Relaxed structures from a DFT study of a Si dangling bond (backed by three Si) near the interface of Al2O3 on Si(001)

They can include metastable forms and reference structures, such as a clean host or a free molecule. Learned potentials proposed many of the starting structures, and made any amorphous part.

A reaction's end (Al54FH4O93Si104, net moment 1 μB), relaxed in r2SCAN:
256
Lattice="10.8885 0 0 0 10.8885 0 0.0498 0.3116 31.9149" pbc="T T T"
O 1.468 4.24 0.039
O 4.051 7.096 0.102
Si 7.936 9.208 0.144
Si 8.373 2.57 0.542
Si 0.246 5.284 0.522
Si 5.13 5.931 0.517
Si 5.923 10.449 0.458
Si 10.73 0.449 0.695
Si 2.591 3.196 0.693
Si 3.04 8.24 0.711
Si 6.857 1.329 1.82
Si 1.39 6.942 1.804
Si 9.515 9.667 1.843
Si 9.567 4.158 1.869
Si 6.786 6.94 1.895
Si 1.458 1.566 1.958
Si 4.131 4.351 1.983
Si 4.301 9.661 2.004
Si 5.523 2.834 3.149
Si 2.844 0.154 3.233
Si 8.213 5.574 3.173
Si 0.031 8.288 3.162
Si 8.206 0.106 3.306
Si 0.015 2.853 3.317
Si 2.721 5.655 3.309
Si 5.557 8.279 3.376
Si 1.412 9.665 4.538
Si 4.163 1.533 4.598
Si 1.391 4.242 4.641
Si 6.86 4.199 4.553
Si 9.562 6.945 4.567
Si 9.566 1.478 4.654
Si 4.113 6.955 4.672
Si 6.896 9.644 4.707
Si 5.499 5.555 5.947
Si 0.071 0.117 5.954
Si 5.498 0.156 5.988
Si 2.776 2.869 5.965
Si 8.204 2.867 5.973
Si 0.031 5.605 5.974
Si 2.748 8.333 5.974
Si 8.252 8.277 6.014
Si 1.414 1.491 7.325
Si 4.137 4.222 7.324
Si 9.566 4.231 7.333
Si 6.852 6.916 7.335
Si 1.404 6.96 7.341
Si 4.116 9.679 7.337
Si 9.613 9.662 7.34
Si 6.856 1.512 7.356
Si 2.759 0.136 8.705
Si 8.241 0.137 8.691
Si 0.039 2.853 8.684
Si 5.484 2.879 8.697
Si 2.783 5.587 8.681
Si 8.214 5.578 8.709
Si 0.062 8.319 8.712
Si 5.486 8.3 8.682
Si 4.124 1.506 10.034
Si 1.407 4.224 10.028
Si 9.571 6.973 10.049
Si 6.869 9.66 10.037
Si 9.576 1.499 10.087
Si 6.854 4.222 10.069
Si 4.139 6.935 10.067
Si 1.401 9.67 10.094
Si 5.524 0.171 11.364
Si 2.748 2.843 11.385
Si 8.181 2.849 11.442
Si 0.048 5.606 11.37
Si 5.539 5.605 11.442
Si 2.765 8.287 11.423
Si 8.213 8.312 11.437
Si 0.033 0.133 11.476
Si 4.163 4.171 12.695
Si 9.542 4.285 12.711
Si 4.185 9.681 12.676
Si 1.406 1.514 12.81
Si 6.832 1.475 12.839
Si 1.382 6.926 12.784
Si 6.905 6.96 12.857
Si 9.521 9.674 12.853
Si 2.822 5.512 14.012
Si 10.843 2.935 14.062
Si 5.529 8.416 14.106
Si 2.854 10.985 14.063
Si 5.448 2.854 14.169
Si 8.273 5.565 14.232
Si 10.876 8.268 14.17
Si 8.15 0.139 14.282
Si 4.147 6.968 15.264
Si 1.441 4.186 15.37
Si 1.432 9.671 15.372
Si 9.495 1.654 15.528
Si 6.824 4.189 15.539
Si 4.096 1.467 15.564
Si 9.594 6.937 15.692
Si 6.762 9.677 15.726
Si 0.455 0.6 16.422
Si 2.156 2.279 16.579
Si 5.681 5.897 16.649
Si 2.668 8.135 16.62
Si 0.515 5.801 16.763
Si 7.948 2.725 17.05
Si 7.967 8.093 17.037
Si 5.584 0.427 17.103
O 1.57 7.013 17.168
O 6.846 6.894 17.298
O 6.958 1.38 17.517
H 0.141 0.309 17.849
H 4.883 5.352 17.765
O 3.594 8.722 17.795
O 2.198 2.354 18.241
O 0.423 5.035 18.208
O 8.512 8.748 18.405
O 8.28 3.351 18.477
O 5.181 0.375 18.74
Al 1.61 0.854 19.291
Al 1.063 3.629 19.252
O 1.504 10.029 19.279
Al 7.017 0.888 19.417
Al 3.737 8.271 19.455
O 8.779 0.613 19.605
O 2.506 4.676 19.584
O 5.44 7.626 19.589
O 0.338 2.055 19.678
O 5.427 4.703 19.825
Al 1.166 6.053 19.752
O 7.926 5.623 19.86
Al 8.645 9.639 19.939
Al 6.263 6.166 20.026
O 2.254 7.477 20.002
Al 7.626 3.785 20.149
O 10.695 7.211 20.093
O 6.579 2.3 20.32
O 6.904 10.166 20.321
Al 4.431 0.204 20.429
Al 0.862 8.785 20.358
O 2.886 1.049 20.518
Al 9.828 1.607 20.63
Al 3.909 4.432 20.57
O 0.288 4.683 20.581
Al 9.125 6.639 20.706
O 4.284 9.396 20.711
O 10.174 9.633 20.805
Al 6.028 8.707 20.981
O 8.084 8.115 21.093
O 9.07 3.14 21.163
O 4.135 3.039 21.624
O 6.105 6.635 21.778
O 5.228 0.734 21.93
O 10.618 0.936 22.041
O 3.41 5.503 21.996
Al 2.812 1.915 22.064
Al 5.85 2.505 22.069
O 6.93 4.065 22.055
Al 10.44 4.441 22.148
O 1.383 9.218 22.113
O 9.087 5.696 22.234
O 1.524 3.123 22.374
Al 10.645 10.04 22.518
Al 4.653 6.474 22.749
O 6.222 9.142 22.747
O 7.369 1.675 22.91
Al 8.21 8.451 22.897
Al 6.672 10.936 22.916
Al 8.327 3.125 22.976
Al 2.175 4.653 22.971
O 0.721 5.612 23.061
Al 7.226 5.582 23.102
O 10 8.309 23.181
O 2.181 0.9 23.34
O 3.983 7.969 23.266
O 8.357 10.225 23.255
O 10.071 3.174 23.447
Al 2.43 8.778 23.415
Al 0.427 1.81 23.514
O 5.292 2.737 23.962
O 5.49 5.575 23.98
Al 10.906 6.998 23.955
O 7.658 7.152 23.963
O 10.751 10.829 24.245
O 7.954 4.354 24.313
Al 4.986 9.183 24.282
O 2.996 4.132 24.418
O 5.741 10.834 24.508
O 1.466 7.852 24.58
Al 4.753 4.211 24.704
O 3.21 9.769 24.726
Al 9.138 10.491 24.843
Al 2.158 0.457 25.095
Al 5.082 1.432 25.091
O 1.042 2.066 25.296
O 10.246 6.171 25.365
Al 8.868 5.069 25.602
O 5.714 8.29 25.646
O 3.455 1.592 25.71
Al 7.404 7.683 25.655
O 8.556 9.053 25.703
Al 2.306 3.183 25.852
O 8.56 0.612 26.197
Al 2.006 8.451 26.203
O 1.44 10.234 26.435
O 4.487 4.355 26.482
O 1.842 4.94 26.523
O 7.716 6.101 26.456
O 5.889 2.041 26.554
O 9.874 4.229 26.816
O 3.474 7.443 26.756
Al 0.279 5.761 26.92
Al 3.378 5.712 27.058
Al 7.357 1.383 27.182
O 0.806 7.537 27.193
Al 5.186 8.113 27.414
Al 8.224 9.765 27.367
O 2.708 2.917 27.729
Al 4.724 2.879 27.662
O 7.252 8.298 27.68
Al 0.408 10.865 27.743
Al 9.683 2.985 28.001
O 9.935 9.731 27.959
O 7.972 2.654 28.183
Al 7.619 6.602 28.186
O 7.033 10.899 28.215
O 10.626 1.525 28.341
O 5.66 6.554 28.273
O 4.663 9.434 28.355
O 9.45 6.88 28.514
Al 10.639 8.142 28.49
O 4.414 1.37 28.731
O 0.524 5.229 28.681
O 3.318 5.287 28.844
Al 2.689 1.552 28.931
O 5.603 3.78 28.948
Al 1.909 4.2 28.895
O 1.801 10.941 28.93
Al 5.419 10.769 29.092
O 7.966 5.228 29.301
Al 5.005 5.403 29.412
Al 7.285 3.642 29.529
Al 9.817 5.414 29.619
O 9.917 3.518 29.691
O 1.655 2.695 29.906
O 0.549 8.595 29.901
Al 10.857 2.076 30.189
Al 1.408 9.948 30.377
O 5.551 10.955 30.825
O 0.428 0.445 31.045
O 5.529 5.537 31.034
H 8.513 10.465 31.009
O 7.544 3.149 31.147
O 10.316 6.011 31.164
F 7.928 8.171 31.154
H 3.454 2.882 31.528
O 2.622 9.604 31.504
O 9.807 1.99 31.9

A reaction's end (Al54FH4O93Si104, net moment 1 μB), relaxed in r2SCAN:
256
Lattice="10.8885 0 0 0 10.8885 0 0.0498 0.3116 31.9149" pbc="T T T"
O 1.446 4.218 0.046
O 4.013 7.044 0.137
Si 8.373 2.577 0.545
Si 0.236 5.276 0.53
Si 5.083 5.865 0.549
Si 7.65 8.633 0.54
Si 5.942 10.517 0.504
Si 10.668 0.405 0.672
Si 2.545 3.149 0.703
Si 3.03 8.228 0.712
Si 6.809 6.879 1.85
Si 1.363 6.951 1.809
Si 9.422 9.669 1.842
Si 6.87 1.365 1.861
Si 9.57 4.145 1.884
Si 1.409 1.51 1.956
Si 4.072 4.305 1.998
Si 4.296 9.659 1.991
Si 2.828 0.131 3.237
Si 5.498 2.834 3.175
Si 8.211 5.546 3.196
Si 10.882 8.305 3.152
Si 8.187 0.114 3.339
Si 10.892 2.826 3.325
Si 2.687 5.646 3.314
Si 5.557 8.249 3.342
Si 1.394 9.649 4.544
Si 4.143 1.514 4.606
Si 1.372 4.227 4.647
Si 6.847 4.192 4.571
Si 9.553 6.941 4.57
Si 9.555 1.473 4.679
Si 4.105 6.945 4.658
Si 6.87 9.62 4.702
Si 0.061 0.104 5.966
Si 5.477 0.132 5.991
Si 2.76 2.857 5.971
Si 8.186 2.857 5.99
Si 0.013 5.593 5.979
Si 5.482 5.552 5.955
Si 2.739 8.316 5.971
Si 8.235 8.265 6.016
Si 1.401 1.481 7.335
Si 4.124 4.211 7.328
Si 9.549 4.224 7.345
Si 1.395 6.945 7.341
Si 6.836 6.908 7.343
Si 9.598 9.648 7.345
Si 4.097 9.662 7.345
Si 6.839 1.492 7.36
Si 2.744 0.122 8.713
Si 8.227 0.122 8.698
Si 0.024 2.843 8.692
Si 5.47 2.864 8.7
Si 2.77 5.573 8.687
Si 8.197 5.57 8.718
Si 0.05 8.304 8.713
Si 5.471 8.289 8.692
Si 4.111 1.493 10.041
Si 1.394 4.213 10.036
Si 6.856 9.648 10.046
Si 9.562 1.486 10.093
Si 6.839 4.208 10.074
Si 4.127 6.921 10.075
Si 9.559 6.962 10.056
Si 1.386 9.656 10.099
Si 5.512 0.16 11.372
Si 2.736 2.83 11.392
Si 8.168 2.837 11.448
Si 0.035 5.595 11.377
Si 5.527 5.591 11.449
Si 2.753 8.274 11.429
Si 8.203 8.3 11.445
Si 0.02 0.12 11.482
Si 4.151 4.158 12.702
Si 9.531 4.272 12.718
Si 4.173 9.669 12.682
Si 1.395 1.501 12.816
Si 6.821 1.463 12.847
Si 1.371 6.915 12.792
Si 6.895 6.946 12.863
Si 9.51 9.662 12.861
Si 2.812 5.501 14.018
Si 10.833 2.923 14.068
Si 5.519 8.404 14.112
Si 2.844 10.973 14.071
Si 5.438 2.842 14.177
Si 8.263 5.553 14.24
Si 10.866 8.257 14.179
Si 8.14 11.016 14.29
Si 4.138 6.956 15.27
Si 1.431 4.175 15.376
Si 1.423 9.659 15.381
Si 9.487 1.642 15.534
Si 6.814 4.178 15.547
Si 4.088 1.454 15.572
Si 9.585 6.925 15.7
Si 6.753 9.664 15.733
Si 0.448 0.59 16.43
Si 2.149 2.268 16.585
Si 2.662 8.124 16.628
Si 5.672 5.886 16.657
Si 0.508 5.79 16.77
Si 7.959 8.081 17.046
Si 5.578 0.415 17.112
Si 7.941 2.714 17.056
O 1.564 7.002 17.176
O 6.838 6.882 17.307
O 6.952 1.369 17.524
H 4.873 5.342 17.771
O 3.59 8.709 17.801
H 0.133 0.3 17.858
O 2.194 2.344 18.248
O 0.421 5.023 18.215
O 8.505 8.738 18.413
O 8.275 3.341 18.483
O 5.178 0.363 18.749
Al 1.609 0.845 19.298
Al 1.06 3.62 19.259
O 1.504 10.02 19.285
Al 7.014 0.878 19.425
Al 3.736 8.262 19.462
O 8.776 0.603 19.613
O 2.504 4.665 19.593
O 5.439 7.619 19.597
O 0.337 2.045 19.688
O 5.427 4.695 19.831
Al 1.165 6.043 19.757
O 7.926 5.613 19.868
Al 8.643 9.628 19.947
Al 6.263 6.158 20.032
O 2.253 7.467 20.009
O 10.694 7.202 20.099
Al 7.625 3.775 20.156
O 6.577 2.29 20.327
O 6.903 10.156 20.332
Al 0.862 8.776 20.364
Al 4.429 11.083 20.438
O 2.886 1.041 20.525
Al 9.826 1.597 20.638
Al 3.909 4.424 20.576
O 0.283 4.675 20.586
Al 9.126 6.629 20.714
O 4.281 9.386 20.721
O 10.175 9.625 20.811
Al 6.027 8.697 20.991
O 8.086 8.105 21.101
O 9.068 3.13 21.169
O 4.135 3.031 21.632
O 6.107 6.627 21.785
O 5.227 0.725 21.939
O 3.412 5.496 22.003
O 10.616 0.927 22.051
Al 2.811 1.908 22.07
Al 5.85 2.496 22.076
O 6.929 4.056 22.062
O 1.384 9.208 22.12
Al 10.442 4.432 22.156
O 9.087 5.687 22.243
O 1.523 3.117 22.38
Al 10.647 10.031 22.525
Al 4.655 6.465 22.756
O 6.223 9.133 22.756
O 7.369 1.666 22.916
Al 8.212 8.442 22.905
Al 6.673 10.927 22.923
Al 8.327 3.116 22.981
Al 2.178 4.645 22.978
O 0.724 5.604 23.065
Al 7.227 5.574 23.109
O 10.002 8.301 23.189
O 2.179 0.895 23.345
O 3.987 7.959 23.278
O 8.359 10.215 23.264
Al 2.435 8.769 23.419
Al 0.427 1.802 23.522
O 10.071 3.166 23.455
O 5.294 2.729 23.972
O 5.491 5.567 23.988
Al 10.91 6.989 23.96
O 7.657 7.146 23.973
O 7.953 4.345 24.319
Al 4.988 9.175 24.294
O 10.758 10.818 24.253
O 2.998 4.124 24.426
O 5.745 10.826 24.517
O 1.472 7.84 24.585
Al 4.756 4.204 24.713
O 3.213 9.763 24.728
Al 9.143 10.484 24.851
Al 2.156 0.446 25.099
Al 5.082 1.423 25.097
O 1.044 2.058 25.305
O 10.249 6.158 25.366
Al 8.869 5.061 25.604
O 3.455 1.579 25.714
Al 7.402 7.678 25.665
O 5.713 8.292 25.668
O 8.557 9.049 25.716
Al 2.313 3.171 25.858
O 8.576 0.618 26.196
Al 2.004 8.436 26.21
O 1.443 10.22 26.442
O 4.491 4.347 26.49
O 1.848 4.925 26.538
O 7.716 6.092 26.458
O 5.888 2.024 26.565
O 9.874 4.22 26.819
O 3.476 7.445 26.78
Al 0.279 5.746 26.925
Al 3.385 5.707 27.069
Al 7.366 1.374 27.179
O 0.802 7.519 27.187
Al 5.195 8.113 27.446
Al 8.236 9.748 27.386
O 2.724 2.9 27.739
Al 4.728 2.866 27.673
O 7.258 8.285 27.693
Al 0.414 10.853 27.748
Al 9.681 2.973 27.999
O 9.945 9.716 27.978
O 7.969 2.648 28.184
Al 7.622 6.586 28.188
O 7.058 10.893 28.22
O 10.624 1.513 28.34
O 5.662 6.543 28.286
O 4.704 9.421 28.43
O 9.454 6.862 28.515
Al 10.648 8.122 28.498
O 0.525 5.215 28.689
O 4.427 1.354 28.758
Al 2.7 1.538 28.942
Al 1.912 4.187 28.895
O 3.318 5.275 28.852
O 1.804 10.933 28.935
O 5.605 3.771 28.954
Al 5.465 10.775 29.13
O 7.963 5.222 29.311
Al 5.003 5.391 29.423
Al 7.285 3.634 29.534
Al 9.818 5.399 29.622
O 9.913 3.504 29.69
O 1.651 2.679 29.907
O 0.612 8.548 29.881
Al 10.853 2.06 30.182
Al 1.416 9.925 30.373
O 5.722 11.051 30.846
O 0.392 0.405 31.03
O 5.508 5.514 31.049
F 8.469 8.682 31.046
O 7.536 3.159 31.159
O 10.294 5.995 31.175
H 3.424 2.842 31.546
O 2.644 9.6 31.494
H 6.284 8.87 31.773
O 9.779 1.968 31.879

A reaction's end (Al54FH4O93Si104, net moment 1 μB), relaxed in r2SCAN:
256
Lattice="10.8885 0 0 0 10.8885 0 0.0498 0.3116 31.9149" pbc="T T T"
O 1.465 4.237 0.049
O 4.023 7.093 0.112
Si 7.829 8.879 0.425
Si 8.366 2.559 0.545
Si 0.237 5.274 0.531
Si 5.124 5.946 0.526
Si 5.88 10.437 0.515
Si 10.719 0.432 0.692
Si 2.589 3.193 0.701
Si 3.011 8.233 0.725
Si 6.857 1.316 1.828
Si 1.375 6.931 1.826
Si 6.814 7.052 1.81
Si 9.548 4.158 1.873
Si 9.549 9.645 1.869
Si 1.441 1.563 1.96
Si 4.136 4.348 1.985
Si 4.246 9.654 2.039
Si 8.195 5.617 3.135
Si 5.524 2.828 3.155
Si 0.049 8.288 3.204
Si 8.21 0.09 3.306
Si 2.817 0.164 3.26
Si 10.891 2.856 3.32
Si 2.721 5.644 3.316
Si 5.542 8.275 3.375
Si 6.862 4.223 4.533
Si 4.159 1.535 4.607
Si 1.385 4.237 4.646
Si 9.555 6.94 4.572
Si 1.415 9.665 4.575
Si 9.561 1.476 4.658
Si 4.113 6.949 4.676
Si 6.887 9.639 4.706
Si 0.06 0.118 5.97
Si 5.497 0.155 5.992
Si 2.771 2.868 5.974
Si 8.199 2.881 5.962
Si 0.025 5.602 5.978
Si 5.496 5.552 5.952
Si 2.759 8.329 5.989
Si 8.245 8.273 6.017
Si 1.411 1.49 7.335
Si 4.134 4.221 7.33
Si 9.564 4.227 7.338
Si 6.848 6.912 7.341
Si 1.401 6.959 7.345
Si 4.122 9.678 7.349
Si 9.602 9.659 7.349
Si 6.855 1.52 7.352
Si 2.757 0.132 8.712
Si 8.235 0.141 8.694
Si 0.036 2.851 8.693
Si 5.481 2.878 8.701
Si 2.779 5.586 8.687
Si 8.212 5.575 8.713
Si 0.058 8.318 8.716
Si 5.488 8.297 8.693
Si 4.123 1.503 10.04
Si 1.405 4.223 10.035
Si 6.868 9.661 10.045
Si 9.573 1.496 10.094
Si 6.851 4.219 10.074
Si 4.137 6.933 10.074
Si 9.569 6.97 10.055
Si 1.398 9.667 10.099
Si 5.522 0.169 11.372
Si 2.747 2.841 11.391
Si 8.178 2.846 11.448
Si 0.045 5.604 11.377
Si 5.537 5.602 11.448
Si 2.762 8.284 11.43
Si 8.213 8.311 11.443
Si 0.031 0.13 11.482
Si 4.162 4.168 12.702
Si 9.54 4.281 12.718
Si 4.183 9.678 12.683
Si 1.405 1.511 12.816
Si 6.83 1.472 12.847
Si 1.381 6.923 12.792
Si 6.904 6.957 12.862
Si 9.521 9.671 12.861
Si 2.821 5.509 14.019
Si 10.842 2.931 14.068
Si 5.528 8.412 14.112
Si 2.853 10.982 14.071
Si 5.447 2.851 14.177
Si 8.271 5.562 14.239
Si 10.876 8.265 14.179
Si 8.149 11.024 14.288
Si 4.147 6.964 15.271
Si 1.44 4.182 15.377
Si 1.433 9.666 15.38
Si 9.495 1.649 15.534
Si 6.824 4.185 15.548
Si 4.096 1.463 15.572
Si 9.594 6.933 15.699
Si 6.762 9.672 15.732
Si 0.456 0.597 16.429
Si 2.156 2.275 16.586
Si 2.669 8.13 16.628
Si 5.681 5.893 16.658
Si 0.515 5.796 16.77
Si 7.967 8.088 17.044
Si 5.585 0.421 17.111
Si 7.949 2.719 17.058
O 1.57 7.009 17.174
O 6.846 6.891 17.305
O 6.958 1.374 17.524
H 4.884 5.349 17.774
O 3.595 8.714 17.805
H 0.141 0.306 17.856
O 2.196 2.348 18.249
O 0.426 5.029 18.215
O 8.513 8.742 18.411
O 8.282 3.343 18.486
O 5.182 0.368 18.748
Al 1.61 0.846 19.298
Al 1.061 3.622 19.261
O 1.502 10.022 19.287
Al 7.018 0.879 19.425
Al 3.737 8.261 19.464
O 8.779 0.605 19.614
O 2.503 4.666 19.599
O 5.44 7.615 19.602
O 0.339 2.046 19.69
O 5.424 4.693 19.834
Al 1.165 6.044 19.762
O 7.925 5.611 19.87
Al 8.646 9.629 19.947
Al 6.262 6.154 20.039
O 2.253 7.469 20.011
O 10.695 7.203 20.102
Al 7.629 3.774 20.16
O 6.58 2.29 20.329
O 6.905 10.156 20.328
Al 0.861 8.777 20.366
Al 4.432 11.086 20.437
O 2.887 1.042 20.526
Al 9.829 1.596 20.64
Al 3.908 4.422 20.582
O 0.28 4.676 20.586
Al 9.127 6.627 20.716
O 4.284 9.389 20.718
O 10.174 9.625 20.814
Al 6.028 8.7 20.988
O 8.085 8.104 21.101
O 9.071 3.129 21.174
O 4.135 3.029 21.638
O 6.108 6.621 21.79
O 5.23 0.724 21.939
O 3.411 5.493 22.009
O 10.617 0.926 22.053
Al 2.809 1.907 22.072
Al 5.852 2.494 22.079
O 6.931 4.054 22.065
O 1.383 9.209 22.122
Al 10.444 4.429 22.158
O 9.088 5.685 22.245
O 1.522 3.117 22.382
Al 10.645 10.03 22.528
Al 4.656 6.462 22.76
O 6.223 9.132 22.754
O 7.371 1.664 22.919
Al 8.211 8.439 22.905
Al 6.673 10.926 22.925
Al 8.328 3.115 22.985
Al 2.178 4.644 22.984
O 0.724 5.603 23.069
Al 7.227 5.571 23.112
O 10.002 8.299 23.19
O 2.177 0.893 23.348
O 3.986 7.958 23.273
O 8.357 10.213 23.266
Al 2.433 8.766 23.421
Al 0.425 1.799 23.527
O 10.072 3.163 23.459
O 5.297 2.725 23.978
O 5.491 5.564 23.993
Al 10.907 6.987 23.964
O 7.66 7.142 23.973
O 7.954 4.343 24.322
Al 4.987 9.173 24.288
O 10.751 10.82 24.257
O 2.997 4.121 24.432
O 5.743 10.823 24.517
O 1.469 7.84 24.587
Al 4.756 4.2 24.717
O 3.212 9.76 24.729
Al 9.138 10.478 24.855
Al 2.158 0.443 25.102
Al 5.082 1.419 25.104
O 1.043 2.054 25.31
O 10.25 6.158 25.372
Al 8.869 5.059 25.609
O 3.454 1.575 25.716
Al 7.405 7.673 25.665
O 5.715 8.281 25.654
O 8.562 9.039 25.716
Al 2.313 3.164 25.864
O 8.556 0.597 26.21
Al 2.007 8.435 26.211
O 1.443 10.218 26.443
O 4.491 4.339 26.495
O 1.845 4.915 26.549
O 7.715 6.089 26.462
O 5.882 2.015 26.577
O 9.874 4.218 26.823
O 3.476 7.43 26.762
Al 0.277 5.746 26.933
Al 3.385 5.698 27.069
Al 7.355 1.365 27.199
O 0.81 7.52 27.198
Al 5.188 8.102 27.421
Al 8.23 9.75 27.382
O 2.728 2.893 27.746
Al 4.726 2.862 27.685
O 7.253 8.285 27.686
Al 0.413 10.855 27.749
Al 9.68 2.973 28.005
O 9.942 9.718 27.972
O 7.969 2.646 28.186
Al 7.621 6.591 28.192
O 7.046 10.884 28.244
O 10.625 1.515 28.343
O 5.659 6.542 28.276
O 4.67 9.422 28.37
O 9.457 6.86 28.506
Al 10.643 8.126 28.497
O 0.524 5.213 28.694
O 4.428 1.352 28.778
Al 1.912 4.186 28.894
O 3.32 5.275 28.854
O 1.802 10.929 28.939
Al 2.699 1.536 28.955
O 5.604 3.772 28.963
Al 5.434 10.744 29.122
O 7.965 5.222 29.311
Al 5.005 5.397 29.422
Al 7.288 3.635 29.535
Al 9.817 5.403 29.625
O 9.908 3.505 29.696
O 1.651 2.683 29.913
O 0.567 8.567 29.902
Al 10.853 2.066 30.191
Al 1.399 9.933 30.382
O 5.587 10.884 30.863
O 0.403 0.427 31.038
O 5.524 5.551 31.042
F 8.072 8.23 31.033
O 7.535 3.136 31.152
O 10.311 6.003 31.171
H 3.448 2.877 31.534
O 2.602 9.61 31.526
H 8.17 10.484 31.53
O 9.798 1.979 31.904
